Relaxed structures: Y3NiZn2Al3

In Y3NiZn2Al3, every Zn atom was replaced by Li, Cu or In. Each began in the structure of Y3NiZn2Al3, and the atoms and the lattice relaxed within its symmetry.

Y3NiLi2Al3 (P-62m), spin-polarized, relaxed in PBEsol:
{"group": "P-62m", "cell": {"a": 6.983, "c": 4.197}, "sites": [["Al", "3g", 0, 0.778, 0.5], ["Li", "2d", "1/3", "2/3", 0.5], ["Ni", "1a", 0, 0, 0], ["Y", "3f", 0, 0.3986, 0]]}

Y3NiLi2Al3 (P-62m), spin-polarized, relaxed in r2SCAN+rVV10:
{"group": "P-62m", "cell": {"a": 7.033, "c": 4.21}, "sites": [["Al", "3g", 0, 0.7775, 0.5], ["Li", "2d", "1/3", "2/3", 0.5], ["Ni", "1a", 0, 0, 0], ["Y", "3f", 0, 0.3939, 0]]}

Y3NiCu2Al3 (P-62m), relaxed in PBEsol:
{"group": "P-62m", "cell": {"a": 6.997, "c": 3.88}, "sites": [["Al", "3g", 0, 0.7673, 0.5], ["Cu", "2d", "1/3", "2/3", 0.5], ["Ni", "1a", 0, 0, 0], ["Y", "3f", 0, 0.4132, 0]]}

Y3NiCu2Al3 (P-62m), relaxed in r2SCAN+rVV10:
{"group": "P-62m", "cell": {"a": 6.961, "c": 3.984}, "sites": [["Al", "3g", 0, 0.771, 0.5], ["Cu", "2d", "1/3", "2/3", 0.5], ["Ni", "1a", 0, 0, 0], ["Y", "3f", 0, 0.4126, 0]]}

Y3NiIn2Al3 (P-62m), relaxed in PBEsol:
{"group": "P-62m", "cell": {"a": 7.095, "c": 4.3}, "sites": [["Al", "3g", 0, 0.777, 0.5], ["In", "2d", "1/3", "2/3", 0.5], ["Ni", "1a", 0, 0, 0], ["Y", "3f", 0, 0.3921, 0]]}

Y3NiIn2Al3 (P-62m), relaxed in r2SCAN+rVV10:
{"group": "P-62m", "cell": {"a": 7.125, "c": 4.334}, "sites": [["Al", "3g", 0, 0.778, 0.5], ["In", "2d", "1/3", "2/3", 0.5], ["Ni", "1a", 0, 0, 0], ["Y", "3f", 0, 0.3922, 0]]}

Y3NiLi2Al3 (P-62m), held on the lattice of Y3NiZn2Al3, relaxed in r2SCAN:
{"group": "P-62m", "cell": {"a": 6.986, "c": 4.152}, "sites": [["Al", "3g", 0, 0.7796, 0.5], ["Li", "2d", "1/3", "2/3", 0.5], ["Ni", "1a", 0, 0, 0], ["Y", "3f", 0, 0.401, 0]]}

Y3NiLi2Al3 (P-62m), held on the lattice of Y3NiZn2Al3, relaxed in PBEsol:
{"group": "P-62m", "cell": {"a": 6.932, "c": 4.109}, "sites": [["Al", "3g", 0, 0.777, 0.5], ["Li", "2d", "1/3", "2/3", 0.5], ["Ni", "1a", 0, 0, 0], ["Y", "3f", 0, 0.4017, 0]]}

Y3NiLi2Al3 (P-62m), held on the lattice of Y3NiZn2Al3, relaxed in r2SCAN+rVV10:
{"group": "P-62m", "cell": {"a": 6.963, "c": 4.142}, "sites": [["Al", "3g", 0, 0.7791, 0.5], ["Li", "2d", "1/3", "2/3", 0.5], ["Ni", "1a", 0, 0, 0], ["Y", "3f", 0, 0.4018, 0]]}
